Relaxed surfaces of Ni3PdSi4 (P21/m)

Miller indices refer to the conventional cell with roughly a = 5.3 Å, b = 3.3 Å, c = 11.6 Å, beta = 90.3°. A slab's termination, or an adsorbate's site, needn't be the most stable one. Unless it was free, the lattice is the bulk crystal's, which may come from another functional.

A (012) slab (18 Ni, 6 Pd and 24 Si atoms), relaxed in r2SCAN:
48
Lattice="5.2471 0 0 -0.0555 13.2995 0 0 0 22.1363" pbc="T T F"
Si 4.222 1.494 7.347
Si 3.42 11.317 7.33
Si 3.418 4.933 7.375
Si 4.293 8.145 7.472
Pd -0.045 12.726 8.039
Ni 2.61 2.87 8.164
Ni 5.189 6.201 8.201
Ni 2.583 9.42 8.223
Ni 2.691 0.109 8.323
Pd 5.181 3.517 8.256
Ni 2.661 6.837 8.45
Ni 5.133 10.055 8.441
Si 1.018 1.467 8.971
Si 1.651 4.908 9.105
Si 0.922 8.126 9.113
Si 1.68 11.396 9.08
Si 3.511 3.446 10.143
Si 4.094 13.294 10.105
Si 4.252 6.676 10.178
Si 3.534 9.91 10.171
Ni 2.567 1.418 10.862
Ni -0.003 4.741 10.917
Ni 2.56 7.98 10.927
Pd -0.008 11.334 10.973
Pd 5.2 1.966 11.163
Ni 2.631 5.32 11.209
Ni 5.195 8.559 11.22
Ni 2.624 11.881 11.274
Si 1.098 0.006 12.031
Si 1.657 3.39 11.966
Si 0.94 6.623 11.959
Si 1.68 9.854 11.994
Si 4.269 5.174 13.023
Si 3.54 8.392 13.032
Si 3.511 1.904 13.056
Si 4.173 11.832 13.166
Ni 0.058 3.245 13.695
Ni 2.53 6.463 13.687
Ni 2.501 13.191 13.813
Ni 2.609 3.88 13.913
Ni 0.003 7.099 13.935
Pd 0.011 9.782 13.88
Ni 2.582 10.43 13.972
Pd 5.237 0.574 14.097
Si 0.899 5.155 14.664
Si 1.771 1.983 14.806
Si 1.774 8.366 14.761
Si 0.969 11.805 14.789

A (012) slab with H added as an adsorbate (1 H, 36 Ni, 12 Pd and 48 Si atoms), relaxed in r2SCAN with the first 48 atoms held:
97
Lattice="10.4943 0 0 -0.0555 13.2995 0 0 0 22.1363" pbc="T T F"
Si 4.222 1.494 6.097
Si 9.47 1.494 6.097
Si 3.418 4.933 6.125
Si 8.665 4.933 6.125
Si 3.42 11.317 6.08
Si 8.667 11.317 6.08
Si 4.293 8.145 6.222
Si 9.54 8.145 6.222
Pd -0.045 12.726 6.789
Pd 5.202 12.726 6.789
Ni 2.61 2.87 6.914
Ni 7.857 2.87 6.914
Pd 5.181 3.517 7.006
Pd 10.428 3.517 7.006
Ni 5.189 6.201 6.951
Ni 10.436 6.201 6.951
Ni 2.583 9.42 6.973
Ni 7.83 9.42 6.973
Ni 2.691 0.109 7.073
Ni 7.938 0.109 7.073
Ni 2.661 6.837 7.2
Ni 7.909 6.837 7.2
Ni 5.133 10.055 7.191
Ni 10.38 10.055 7.191
Si 1.018 1.467 7.721
Si 6.265 1.467 7.721
Si 1.68 11.396 7.83
Si 6.927 11.396 7.83
Si 1.651 4.908 7.855
Si 6.898 4.908 7.855
Si 0.922 8.126 7.863
Si 6.17 8.126 7.863
Si 3.511 3.446 8.893
Si 8.758 3.446 8.893
Si 4.252 6.676 8.928
Si 9.499 6.676 8.928
Si 3.534 9.91 8.921
Si 8.782 9.91 8.921
Si 4.094 13.294 8.855
Si 9.341 13.294 8.855
Ni 2.567 1.418 9.612
Ni 7.814 1.418 9.612
Ni -0.003 4.741 9.667
Ni 5.244 4.741 9.667
Ni 2.56 7.98 9.677
Ni 7.808 7.98 9.677
Pd -0.008 11.334 9.723
Pd 5.239 11.334 9.723
Pd 5.199 1.965 9.917
Pd 10.447 1.97 9.913
Ni 2.631 5.318 9.96
Ni 7.879 5.319 9.961
Ni 5.196 8.558 9.972
Ni 10.434 8.563 9.962
Ni 2.623 11.886 10.027
Ni 7.877 11.878 10.028
Si 1.652 3.39 10.725
Si 6.903 3.388 10.718
Si 0.932 6.622 10.693
Si 6.187 6.625 10.711
Si 1.677 9.862 10.722
Si 6.926 9.852 10.746
Si 1.094 0.011 10.788
Si 6.351 0.003 10.789
Si 3.514 1.901 11.814
Si 8.766 1.898 11.816
Si 4.271 5.169 11.774
Si 9.524 5.17 11.781
Si 3.511 8.406 11.829
Si 8.8 8.399 11.794
Si 4.186 11.839 11.913
Si 9.432 11.82 11.929
Ni 5.307 3.245 12.45
Ni 2.526 6.453 12.398
Ni 7.782 6.461 12.424
Ni 0.059 3.243 12.464
Pd 5.259 9.781 12.627
Ni 2.504 13.187 12.561
Ni 7.755 13.183 12.566
Ni 2.607 3.877 12.671
Ni 7.855 3.88 12.662
Ni 0 7.091 12.676
Ni 5.242 7.103 12.679
Pd 0.034 9.775 12.67
Ni 2.579 10.445 12.685
Ni 7.832 10.428 12.719
Pd 5.242 0.574 12.854
Pd 10.487 0.565 12.866
Si 0.912 5.178 13.422
Si 6.15 5.165 13.417
Si 7.015 8.359 13.506
Si 0.977 11.792 13.541
Si 1.772 1.98 13.56
Si 7.023 1.983 13.563
Si 1.74 8.313 13.577
Si 6.218 11.801 13.55
H 2.18 8.329 15

A (012) slab with S added as an adsorbate (36 Ni, 12 Pd, 1 S and 48 Si atoms), relaxed in r2SCAN with the first 48 atoms held:
97
Lattice="10.4943 0 0 -0.0555 13.2995 0 0 0 22.1363" pbc="T T F"
Si 4.222 1.494 6.097
Si 9.47 1.494 6.097
Si 3.418 4.933 6.125
Si 8.665 4.933 6.125
Si 3.42 11.317 6.08
Si 8.667 11.317 6.08
Si 4.293 8.145 6.222
Si 9.54 8.145 6.222
Pd -0.045 12.726 6.789
Pd 5.202 12.726 6.789
Ni 2.61 2.87 6.914
Ni 7.857 2.87 6.914
Pd 5.181 3.517 7.006
Pd 10.428 3.517 7.006
Ni 5.189 6.201 6.951
Ni 10.436 6.201 6.951
Ni 2.583 9.42 6.973
Ni 7.83 9.42 6.973
Ni 2.691 0.109 7.073
Ni 7.938 0.109 7.073
Ni 2.661 6.837 7.2
Ni 7.909 6.837 7.2
Ni 5.133 10.055 7.191
Ni 10.38 10.055 7.191
Si 1.018 1.467 7.721
Si 6.265 1.467 7.721
Si 1.68 11.396 7.83
Si 6.927 11.396 7.83
Si 1.651 4.908 7.855
Si 6.898 4.908 7.855
Si 0.922 8.126 7.863
Si 6.17 8.126 7.863
Si 3.511 3.446 8.893
Si 8.758 3.446 8.893
Si 4.252 6.676 8.928
Si 9.499 6.676 8.928
Si 3.534 9.91 8.921
Si 8.782 9.91 8.921
Si 4.094 13.294 8.855
Si 9.341 13.294 8.855
Ni 2.567 1.418 9.612
Ni 7.814 1.418 9.612
Ni -0.003 4.741 9.667
Ni 5.244 4.741 9.667
Ni 2.56 7.98 9.677
Ni 7.808 7.98 9.677
Pd -0.008 11.334 9.723
Pd 5.239 11.334 9.723
Pd 5.2 1.967 9.921
Pd 10.444 1.975 9.932
Ni 2.633 5.307 9.935
Ni 7.876 5.314 9.949
Ni 5.196 8.565 9.951
Ni 10.45 8.573 9.965
Ni 2.623 11.903 9.989
Ni 7.874 11.883 10.027
Si 1.651 3.388 10.738
Si 6.906 3.389 10.727
Si 0.916 6.62 10.659
Si 6.183 6.624 10.687
Si 6.916 9.86 10.743
Si 1.106 0.012 10.8
Si 6.345 0.005 10.783
Si 1.708 9.879 10.759
Si 3.511 1.904 11.813
Si 8.783 1.919 11.837
Si 4.288 5.154 11.759
Si 9.516 5.155 11.785
Si 3.537 8.422 11.801
Si 8.748 8.431 11.778
Si 4.13 11.8 11.939
Si 9.429 11.839 11.923
Ni 2.558 6.473 12.256
Ni 7.764 6.464 12.385
Ni 5.309 3.241 12.457
Ni 0.064 3.29 12.566
Ni 10.408 7.117 12.598
Pd 0.028 9.775 12.616
Pd 5.264 9.776 12.64
Ni 2.498 13.192 12.601
Ni 7.75 13.195 12.567
Ni 2.617 3.877 12.684
Ni 7.853 3.881 12.678
Ni 5.25 7.104 12.652
Ni 7.828 10.441 12.712
Pd 5.231 0.562 12.847
Ni 2.578 10.357 12.818
Pd 10.49 0.579 12.879
Si 6.153 5.176 13.42
Si 1.006 5.272 13.422
Si 7.013 1.98 13.549
Si 1.696 8.181 13.542
Si 7.012 8.345 13.526
Si 0.962 11.786 13.535
Si 6.21 11.799 13.532
Si 1.786 1.985 13.569
S 0.509 6.778 14.933

A (012) slab with S added as an adsorbate (36 Ni, 12 Pd, 1 S and 48 Si atoms), relaxed in r2SCAN with the first 48 atoms held:
97
Lattice="10.4943 0 0 -0.0555 13.2995 0 0 0 22.1363" pbc="T T F"
Si 4.222 1.494 6.097
Si 9.47 1.494 6.097
Si 3.418 4.933 6.125
Si 8.665 4.933 6.125
Si 3.42 11.317 6.08
Si 8.667 11.317 6.08
Si 4.293 8.145 6.222
Si 9.54 8.145 6.222
Pd -0.045 12.726 6.789
Pd 5.202 12.726 6.789
Ni 2.61 2.87 6.914
Ni 7.857 2.87 6.914
Pd 5.181 3.517 7.006
Pd 10.428 3.517 7.006
Ni 5.189 6.201 6.951
Ni 10.436 6.201 6.951
Ni 2.583 9.42 6.973
Ni 7.83 9.42 6.973
Ni 2.691 0.109 7.073
Ni 7.938 0.109 7.073
Ni 2.661 6.837 7.2
Ni 7.909 6.837 7.2
Ni 5.133 10.055 7.191
Ni 10.38 10.055 7.191
Si 1.018 1.467 7.721
Si 6.265 1.467 7.721
Si 1.68 11.396 7.83
Si 6.927 11.396 7.83
Si 1.651 4.908 7.855
Si 6.898 4.908 7.855
Si 0.922 8.126 7.863
Si 6.17 8.126 7.863
Si 3.511 3.446 8.893
Si 8.758 3.446 8.893
Si 4.252 6.676 8.928
Si 9.499 6.676 8.928
Si 3.534 9.91 8.921
Si 8.782 9.91 8.921
Si 4.094 13.294 8.855
Si 9.341 13.294 8.855
Ni 2.567 1.418 9.612
Ni 7.814 1.418 9.612
Ni -0.003 4.741 9.667
Ni 5.244 4.741 9.667
Ni 2.56 7.98 9.677
Ni 7.808 7.98 9.677
Pd -0.008 11.334 9.723
Pd 5.239 11.334 9.723
Pd 10.454 1.948 9.918
Pd 5.189 1.961 9.915
Ni 2.629 5.316 9.959
Ni 7.873 5.317 9.958
Ni 5.185 8.552 9.967
Ni 10.453 8.56 9.985
Ni 2.621 11.887 10.006
Ni 7.862 11.882 10.005
Si 1.658 3.379 10.721
Si 6.897 3.382 10.717
Si 0.942 6.623 10.723
Si 6.182 6.618 10.715
Si 6.92 9.846 10.736
Si 6.344 0.01 10.767
Si 1.692 9.878 10.797
Si 1.163 0.016 10.866
Si 3.473 1.86 11.843
Si 8.759 1.877 11.804
Si 4.251 5.151 11.793
Si 9.51 5.15 11.767
Si 3.524 8.363 11.813
Si 8.795 8.386 11.789
Si 4.144 11.808 11.863
Si 9.417 11.816 11.872
Ni 0.04 3.216 12.434
Ni 5.292 3.219 12.443
Ni 7.779 6.449 12.434
Ni 2.51 6.432 12.457
Ni 7.739 13.164 12.541
Pd 5.253 9.763 12.602
Ni 2.591 3.844 12.682
Ni 7.853 3.858 12.66
Ni -0.027 7.062 12.694
Ni 5.251 7.081 12.689
Pd -0.007 9.792 12.68
Ni 7.82 10.43 12.701
Ni 2.518 13.159 12.726
Pd 5.235 0.551 12.823
Ni 2.604 10.384 12.825
Pd 10.456 0.519 12.884
Si 0.877 5.113 13.439
Si 6.144 5.134 13.403
Si 7.006 1.958 13.538
Si 1.71 8.328 13.502
Si 7.018 8.364 13.5
Si 6.203 11.784 13.505
Si 1.706 1.957 13.582
Si 0.775 11.77 13.87
S 2.762 11.803 14.609

A (012) slab with S added as an adsorbate (36 Ni, 12 Pd, 1 S and 48 Si atoms), relaxed in r2SCAN with the first 48 atoms held:
97
Lattice="10.4943 0 0 -0.0555 13.2995 0 0 0 22.1363" pbc="T T F"
Si 4.222 1.494 6.097
Si 9.47 1.494 6.097
Si 3.418 4.933 6.125
Si 8.665 4.933 6.125
Si 3.42 11.317 6.08
Si 8.667 11.317 6.08
Si 4.293 8.145 6.222
Si 9.54 8.145 6.222
Pd -0.045 12.726 6.789
Pd 5.202 12.726 6.789
Ni 2.61 2.87 6.914
Ni 7.857 2.87 6.914
Pd 5.181 3.517 7.006
Pd 10.428 3.517 7.006
Ni 5.189 6.201 6.951
Ni 10.436 6.201 6.951
Ni 2.583 9.42 6.973
Ni 7.83 9.42 6.973
Ni 2.691 0.109 7.073
Ni 7.938 0.109 7.073
Ni 2.661 6.837 7.2
Ni 7.909 6.837 7.2
Ni 5.133 10.055 7.191
Ni 10.38 10.055 7.191
Si 1.018 1.467 7.721
Si 6.265 1.467 7.721
Si 1.68 11.396 7.83
Si 6.927 11.396 7.83
Si 1.651 4.908 7.855
Si 6.898 4.908 7.855
Si 0.922 8.126 7.863
Si 6.17 8.126 7.863
Si 3.511 3.446 8.893
Si 8.758 3.446 8.893
Si 4.252 6.676 8.928
Si 9.499 6.676 8.928
Si 3.534 9.91 8.921
Si 8.782 9.91 8.921
Si 4.094 13.294 8.855
Si 9.341 13.294 8.855
Ni 2.567 1.418 9.612
Ni 7.814 1.418 9.612
Ni -0.003 4.741 9.667
Ni 5.244 4.741 9.667
Ni 2.56 7.98 9.677
Ni 7.808 7.98 9.677
Pd -0.008 11.334 9.723
Pd 5.239 11.334 9.723
Pd 10.446 1.948 9.889
Pd 5.187 1.961 9.918
Ni 2.629 5.335 9.959
Ni 7.864 5.323 9.959
Ni 5.188 8.555 9.979
Ni 10.445 8.574 9.957
Ni 2.62 11.885 10
Ni 7.874 11.882 10.035
Si 1.703 3.359 10.619
Si 6.888 3.383 10.704
Si 6.183 6.624 10.726
Si 0.939 6.653 10.73
Si 6.926 9.849 10.746
Si 1.688 9.863 10.748
Si 1.104 0.006 10.823
Si 6.342 0.011 10.771
Si 8.766 1.891 11.789
Si 4.251 5.2 11.789
Si 9.504 5.257 11.772
Si 3.525 8.362 11.812
Si 8.807 8.389 11.787
Si 3.42 1.89 11.923
Si 4.187 11.792 11.91
Si 9.448 11.889 11.933
Ni 0.013 3.318 12.186
Ni 5.265 3.241 12.423
Ni 2.48 6.451 12.499
Ni 7.767 6.48 12.469
Ni 2.554 13.112 12.508
Ni 2.573 3.884 12.569
Ni 7.861 3.906 12.617
Pd 0.008 9.803 12.641
Pd 5.261 9.768 12.637
Ni 7.746 13.208 12.553
Ni 5.256 7.098 12.707
Ni 2.583 10.393 12.744
Ni 7.838 10.455 12.708
Pd 5.232 0.581 12.817
Ni 0.002 7.077 12.76
Pd 0.062 0.648 12.937
Si 6.137 5.134 13.408
Si 6.998 2.013 13.508
Si 0.879 5.073 13.519
Si 1.754 8.36 13.522
Si 7.038 8.388 13.515
Si 1.007 11.846 13.506
Si 6.21 11.82 13.527
Si 1.243 2.531 13.887
S 0.842 4.035 15.435
